Relaxed surfaces of HfW3N6 (P63/mcm)

Miller indices refer to the conventional cell with roughly a = 5.0 Å, c = 10.3 Å. A slab's termination, or an adsorbate's site, needn't be the most stable one. Unless it was free, the lattice is the bulk crystal's, which may come from another functional.

A (10-13) slab with HfN4W2 beyond the crystal's formula (Hf8N46W23), relaxed in r2SCAN:
77
Lattice="5.0358 0 0 2.5179 16.9214 0 0 0 25.2323" pbc="T T F"
N 2.113 1.866 6.931
N 1.795 4.979 7.35
W 1.188 3.325 7.733
Hf 2.381 6.853 8.02
N 3.188 8.908 7.953
N 3.499 12.578 8.026
N 4.42 3.196 8.181
W 4.01 10.9 8.313
N 6.854 16.89 8.317
W 3.347 1.608 8.36
N 5.796 11.384 8.709
N 5.813 7.708 8.881
W 1.562 9.626 9.076
Hf 4.964 13.527 9.271
N 4.232 15.541 9.304
W 0.881 0.499 9.424
N 1.75 2.551 9.423
N 3.271 6.563 9.778
W 4.164 8.48 9.868
N 3.25 10.404 10.024
N 6.663 14.438 10.22
W 5.909 16.386 10.23
N 4.277 1.392 10.325
Hf 4.997 3.363 10.692
N 5.794 5.395 10.766
W 1.595 7.303 10.831
N 5.877 9.238 10.862
N 4.209 13.332 11.144
N 1.693 0.219 11.223
W 3.295 15.232 11.19
N 3.36 4.299 11.653
W 4.116 6.249 11.661
N 3.283 8.146 11.71
Hf 2.512 10.165 12.059
N 6.66 16.045 12.139
N 6.721 12.18 12.186
W 5.893 14.088 12.168
N 0.767 3.212 12.551
W 1.69 5.104 12.616
N 5.803 6.996 12.682
N 4.203 14.949 13.046
N 4.143 11.085 13.094
W 3.375 13.041 13.064
Hf 2.512 0.044 13.173
N 3.283 2.062 13.522
W 4.116 3.96 13.572
N 3.36 5.91 13.58
N 1.693 9.989 14.01
W 5.813 11.898 14.043
N 6.727 13.797 14.088
N 0.841 0.97 14.371
W 1.595 2.905 14.401
N 0.758 4.814 14.466
Hf 4.997 6.846 14.541
N 4.277 8.817 14.907
W 3.391 10.744 15.002
N 4.145 12.692 15.012
N 5.768 16.725 15.208
W 4.164 1.728 15.364
N 3.271 3.646 15.454
N 1.75 7.657 15.81
W 5.917 9.709 15.808
N 6.75 11.589 15.929
Hf 2.446 13.603 15.961
W 1.562 0.583 16.156
N 0.777 2.5 16.351
N 3.278 15.746 16.523
W 3.347 8.601 16.872
N 4.336 10.24 16.915
W 6.528 16.23 16.919
N 4.42 7.013 17.051
Hf 2.381 3.356 17.213
N 6.017 14.552 17.206
N 3.188 1.3 17.279
W 1.188 6.883 17.5
N 1.795 5.23 17.882
N 2.113 8.342 18.301

A (10-13) slab with N2W beyond the crystal's formula (Hf8N50W25), relaxed in r2SCAN:
83
Lattice="5.0358 0 0 2.5179 16.9214 0 0 0 26.1889" pbc="T T F"
N 5.476 8.601 7.432
N 4.283 0.17 7.466
N 4.233 3.437 7.714
N 5.766 11.698 7.781
W 3.392 1.895 7.883
W 6.403 10.072 8.196
N 1.61 2.214 8.431
N 4.222 15.512 8.405
Hf 5.112 13.53 8.484
W 0.827 0.427 8.585
N 3.168 9.972 8.667
N 3.249 6.766 8.855
W 4.243 8.396 8.867
N 6.701 14.416 9.331
W 5.908 16.353 9.423
N 4.231 1.431 9.584
Hf 5.164 3.455 9.629
N 0.878 5.457 9.839
N 5.828 9.341 9.909
W 1.68 7.307 9.957
N 4.223 13.288 10.252
W 3.331 15.208 10.323
N 1.701 0.159 10.412
N 3.505 4.346 10.731
W 4.22 6.284 10.754
N 3.316 8.194 10.853
Hf 2.515 10.133 11.192
N 6.747 12.16 11.247
W 5.899 14.07 11.28
N 6.672 15.987 11.27
N 0.915 3.236 11.639
W 1.818 5.108 11.709
N 5.902 7.007 11.773
N 4.151 11.073 12.141
W 3.396 13.022 12.132
N 4.228 14.915 12.173
Hf 2.543 0.029 12.415
N 3.406 2.03 12.64
W 4.25 3.932 12.658
N 3.477 5.896 12.657
N 1.702 9.987 13.05
W 5.813 11.879 13.094
N 6.738 13.771 13.139
N 0.96 0.941 13.532
W 1.732 2.905 13.53
N 0.888 4.807 13.549
Hf 5.061 6.808 13.774
N 4.228 8.843 14.016
N 4.151 12.685 14.048
W 3.396 10.736 14.056
N 5.902 16.751 14.416
W 4.336 1.729 14.48
N 3.433 3.601 14.55
N 1.637 7.771 14.919
W 5.899 9.688 14.909
N 6.747 11.598 14.941
Hf 2.515 13.625 14.997
N 3.316 15.564 15.335
W 1.702 0.553 15.435
N 0.988 2.491 15.458
N 4.219 6.678 15.776
W 3.331 8.55 15.866
N 4.223 10.47 15.937
W 6.716 16.451 16.232
N 5.828 14.417 16.28
N 3.395 1.38 16.35
Hf 2.646 3.382 16.56
N 1.713 5.406 16.605
W 5.908 7.405 16.765
N 1.665 9.342 16.858
N 0.731 0.07 17.334
W 4.243 15.362 17.322
N 3.168 13.786 17.522
W 3.345 6.409 17.603
Hf 5.112 10.228 17.705
N 4.127 4.622 17.758
N 4.222 8.246 17.784
W 6.403 13.685 17.993
W 0.874 4.941 18.306
N 5.766 12.06 18.408
N 1.715 3.4 18.475
N 1.765 6.666 18.723
N 5.476 15.157 18.757

A (10-13) slab with N2W beyond the crystal's formula (Hf8N50W25), relaxed in r2SCAN:
83
Lattice="5.0358 0 0 2.5179 16.9214 0 0 0 26.954" pbc="T T F"
N 3.341 2.555 7.231
N 3.65 6.005 7.511
W 4.059 4.287 7.848
N 0.841 4.332 8.052
N 0.796 1.053 8.216
W 1.75 2.655 8.321
Hf 4.932 7.067 8.755
N 4.281 9.033 8.838
N 4.059 12.609 8.898
W 3.51 10.958 9.21
N 5.87 16.782 9.234
W 4.196 1.634 9.259
N 3.344 3.645 9.503
N 1.711 11.407 9.538
N 1.658 7.822 9.728
W 5.932 9.706 9.993
Hf 2.585 13.602 10.126
W 1.673 0.517 10.158
N 0.875 2.458 10.229
N 3.356 15.522 10.152
N 4.208 6.648 10.601
W 3.31 8.543 10.762
N 4.238 10.46 10.941
W 6.692 16.417 11.042
N 3.329 1.396 11.146
N 5.934 14.438 11.097
Hf 2.438 3.349 11.455
N 1.679 5.419 11.635
W 5.886 7.33 11.666
N 1.612 9.277 11.765
N 0.843 0.215 12.035
N 3.321 13.375 12.005
W 4.278 15.26 12.037
N 4.084 4.344 12.536
W 3.364 6.291 12.498
N 4.206 8.171 12.585
Hf 5.017 10.163 12.997
W 6.669 14.097 13.034
N 5.927 16.049 12.972
N 5.835 12.195 13.085
N 1.674 3.275 13.439
W 5.759 5.135 13.477
N 1.674 6.995 13.515
W 4.151 13.095 13.92
N 3.318 14.996 13.869
Hf 5.017 0.107 13.957
N 3.409 11.142 13.982
N 4.206 2.099 14.369
N 4.084 5.927 14.418
W 3.364 3.979 14.456
N 5.878 10.055 14.919
W 6.796 11.931 14.917
N 5.839 13.817 14.949
N 1.612 0.994 15.189
W 0.85 2.94 15.288
N 1.679 4.852 15.319
Hf 2.438 6.922 15.499
N 3.329 8.874 15.808
W 4.175 10.775 15.912
N 3.416 12.754 15.857
N 6.756 16.731 16.013
W 3.31 1.727 16.192
N 4.208 3.623 16.353
N 5.911 7.812 16.725
W 1.673 9.753 16.796
N 5.874 11.67 16.802
Hf 5.103 13.59 16.828
W 0.896 0.564 16.961
N 1.658 2.448 17.226
N 4.228 15.784 17.416
N 3.344 6.626 17.451
W 4.196 8.637 17.695
N 3.352 10.41 17.72
W 6.028 16.233 17.744
N 4.281 1.237 18.116
N 6.577 14.582 18.056
Hf 4.932 3.203 18.199
W 1.75 7.616 18.633
N 5.832 9.217 18.738
N 5.877 5.939 18.902
W 4.059 5.984 19.106
N 3.65 4.265 19.443
N 3.341 7.715 19.723

A (10-13) slab with HfN8W2 beyond the crystal's formula (Hf8N50W23), relaxed in r2SCAN:
81
Lattice="5.0358 0 0 2.5179 16.9214 0 0 0 26.1889" pbc="T T F"
N 3.004 3.855 5.326
N 3.374 3.836 6.363
N 4.56 11.867 7.499
N 4.301 14.986 7.689
N 0.91 3.675 7.94
W 3.652 13.39 8.191
N 3.301 1.794 8.327
W 4.14 3.885 8.343
N 4.062 5.658 8.512
Hf 4.953 16.772 8.487
N 6.886 13.344 8.652
N 1.79 10.13 8.935
W 5.837 11.757 8.913
N 0.854 0.769 9.311
W 1.689 2.661 9.313
Hf 4.913 6.997 9.834
N 4.184 8.881 9.872
N 4.237 12.747 9.928
W 3.373 10.735 10.04
W 4.23 1.65 10.239
N 3.261 3.531 10.217
N 5.855 16.652 10.26
N 1.608 7.752 10.749
W 5.882 9.705 10.838
N 6.759 11.617 10.896
N 0.881 2.465 11.174
Hf 2.524 13.556 11.208
N 3.331 15.551 11.24
W 1.646 0.528 11.271
N 4.159 6.638 11.648
W 3.264 8.543 11.777
N 4.185 10.437 11.85
N 3.339 1.417 12.107
N 5.918 14.471 12.145
W 6.686 16.42 12.132
Hf 2.505 3.422 12.317
N 1.655 5.442 12.573
W 5.851 7.373 12.678
N 1.592 9.318 12.739
N 0.821 0.264 13.132
N 3.339 13.379 13.057
W 4.257 15.282 13.094
N 4.11 4.324 13.45
W 3.333 6.269 13.511
N 4.173 8.2 13.616
Hf 5.022 10.22 13.872
N 5.918 16.093 14.044
N 5.857 12.226 14.082
W 6.686 14.144 14.056
N 1.667 3.205 14.339
W 5.782 5.1 14.412
N 1.641 7.005 14.541
W 4.164 13.114 14.918
N 3.331 15.012 14.949
Hf 5.042 0.086 14.98
N 3.399 11.177 15.015
N 4.241 2.025 15.293
W 3.364 3.937 15.351
N 4.125 5.89 15.44
W 6.748 11.993 15.949
N 5.855 13.911 15.929
N 5.779 10.112 15.972
W 0.855 2.908 16.149
N 1.719 0.896 16.261
N 1.666 4.762 16.317
Hf 2.395 6.646 16.354
W 4.207 10.981 16.876
N 3.372 12.874 16.878
W 3.319 1.885 17.276
N 4.308 3.512 17.254
N 4.368 0.298 17.537
N 1.544 7.984 17.677
Hf 4.953 13.791 17.702
W 1.622 9.757 17.846
N 5.819 11.848 17.862
W 1.134 0.252 17.998
N 3.428 9.967 18.249
N 4.301 15.578 18.5
N 2.042 1.775 18.69
N 5.891 9.806 19.826
N 5.521 9.788 20.863

A (10-13) slab with HfN6W2 beyond the crystal's formula (Hf8N48W23), relaxed in r2SCAN:
79
Lattice="5.0358 0 0 2.5179 16.9214 0 0 0 26.1889" pbc="T T F"
N 5.51 8.476 7.509
N 5.788 11.582 7.717
N 6.85 16.802 7.678
W 6.434 9.988 8.207
N 1.25 2.538 8.34
N 4.331 15.339 8.443
Hf 5.174 13.398 8.493
W 0.713 0.873 8.693
N 3.196 9.956 8.713
N 3.217 6.755 8.917
W 4.241 8.356 8.919
W 5.967 16.295 9.18
N 6.744 14.325 9.333
N 4.356 1.376 9.741
Hf 5.075 3.438 9.794
N 0.816 5.477 9.901
N 5.839 9.345 9.944
W 1.646 7.306 10.02
N 1.773 0.125 10.247
N 4.287 13.264 10.264
W 3.358 15.174 10.258
N 3.417 4.376 10.775
W 4.186 6.301 10.85
N 3.311 8.186 10.914
Hf 2.571 10.128 11.18
N 6.798 12.145 11.238
N 6.707 15.961 11.166
W 5.99 14.039 11.289
N 0.858 3.253 11.644
W 1.765 5.138 11.763
N 5.876 7.031 11.858
N 4.208 11.058 12.142
W 3.434 13.003 12.135
N 4.288 14.953 12.064
Hf 2.588 0.069 12.293
N 3.371 2.058 12.593
W 4.199 3.962 12.686
N 3.449 5.917 12.746
N 1.756 9.976 13.055
W 5.869 11.879 13.094
N 6.792 13.782 13.134
N 0.931 0.92 13.442
W 1.681 2.875 13.503
N 0.853 4.779 13.595
Hf 5.106 6.768 13.896
N 4.208 12.699 14.047
N 4.288 8.805 14.125
W 3.434 10.755 14.053
N 5.876 16.727 14.331
W 4.283 1.698 14.426
N 3.376 3.583 14.544
W 5.99 9.719 14.9
N 1.671 7.797 15.023
N 1.763 11.613 14.951
Hf 2.571 13.63 15.009
W 1.669 0.535 15.339
N 3.311 15.572 15.275
N 0.899 2.46 15.414
N 4.29 6.711 15.942
W 3.358 8.584 15.931
N 4.287 10.494 15.925
N 5.839 14.413 16.245
W 6.682 16.452 16.169
N 3.334 1.36 16.288
Hf 2.557 3.398 16.394
N 1.839 5.46 16.448
N 1.708 9.433 16.856
W 5.967 7.463 17.009
N 0.699 0.082 17.272
W 4.241 15.402 17.27
W 3.231 5.964 17.496
N 3.196 13.802 17.476
N 4.331 8.419 17.746
Hf 5.174 10.36 17.696
N 3.768 4.299 17.849
W 6.434 13.77 17.982
N 1.814 6.956 18.511
N 5.788 12.176 18.472
N 5.51 15.281 18.68

A (10-13) slab with W beyond the crystal's formula (Hf8N48W25), relaxed in r2SCAN:
81
Lattice="5.0358 0 0 2.5179 16.9214 0 0 0 26.1889" pbc="T T F"
N 4.593 12.002 7.422
N 0.814 3.454 7.504
N 4.3 15.108 7.798
W 1.756 5.065 7.874
N 3.532 5.756 8.244
W 3.668 13.473 8.197
N 3.322 2.02 8.402
Hf 2.434 0.03 8.489
W 4.121 3.909 8.609
N 6.902 13.36 8.651
N 1.762 10.137 8.837
W 5.822 11.783 8.863
N 0.847 0.909 9.342
W 1.646 2.846 9.424
N 0.803 4.852 9.525
Hf 4.866 6.804 9.801
N 4.149 8.818 9.806
W 3.342 10.688 9.944
N 4.235 12.727 9.904
W 4.23 1.699 10.34
N 5.847 16.71 10.255
N 3.339 3.589 10.42
N 1.534 7.702 10.697
W 5.839 9.656 10.739
N 6.746 11.586 10.83
Hf 2.515 13.534 11.193
N 3.322 15.564 11.245
W 1.646 0.562 11.284
N 0.873 2.486 11.288
N 4.112 6.59 11.644
W 3.223 8.505 11.698
N 4.157 10.399 11.753
N 5.917 14.476 12.139
W 6.68 16.424 12.135
N 3.325 1.406 12.178
Hf 2.474 3.415 12.441
N 1.619 5.436 12.65
W 5.814 7.347 12.646
N 1.556 9.295 12.636
N 3.332 13.385 13.045
N 0.814 0.257 13.144
W 4.255 15.282 13.094
W 3.296 6.295 13.543
N 4.137 8.206 13.539
N 4.073 4.348 13.553
Hf 4.992 10.227 13.748
N 5.843 12.236 14.011
W 6.68 14.14 14.054
N 5.917 16.087 14.05
N 1.639 3.243 14.436
W 5.741 5.137 14.491
N 1.594 7.052 14.545
N 3.391 11.156 14.901
W 4.164 13.081 14.905
N 3.322 15 14.944
Hf 5.033 0.108 14.996
N 4.228 2.056 15.359
W 3.321 3.987 15.45
N 4.052 5.94 15.492
N 5.857 10.053 15.768
W 6.748 11.943 15.849
N 5.847 13.853 15.934
W 0.824 2.954 16.244
N 1.717 0.915 16.285
N 1.631 4.825 16.383
Hf 2.348 6.839 16.388
N 3.321 8.791 16.664
W 4.164 10.796 16.765
N 3.365 12.733 16.847
W 3.304 1.859 17.325
N 4.28 3.505 17.352
N 4.384 0.283 17.538
W 1.603 9.733 17.58
Hf 4.952 13.612 17.7
N 5.84 11.622 17.787
N 6.05 7.886 17.945
W 1.15 0.169 17.992
W 4.273 8.577 18.315
N 4.3 15.456 18.391
N 3.332 10.189 18.684
N 2.075 1.64 18.767
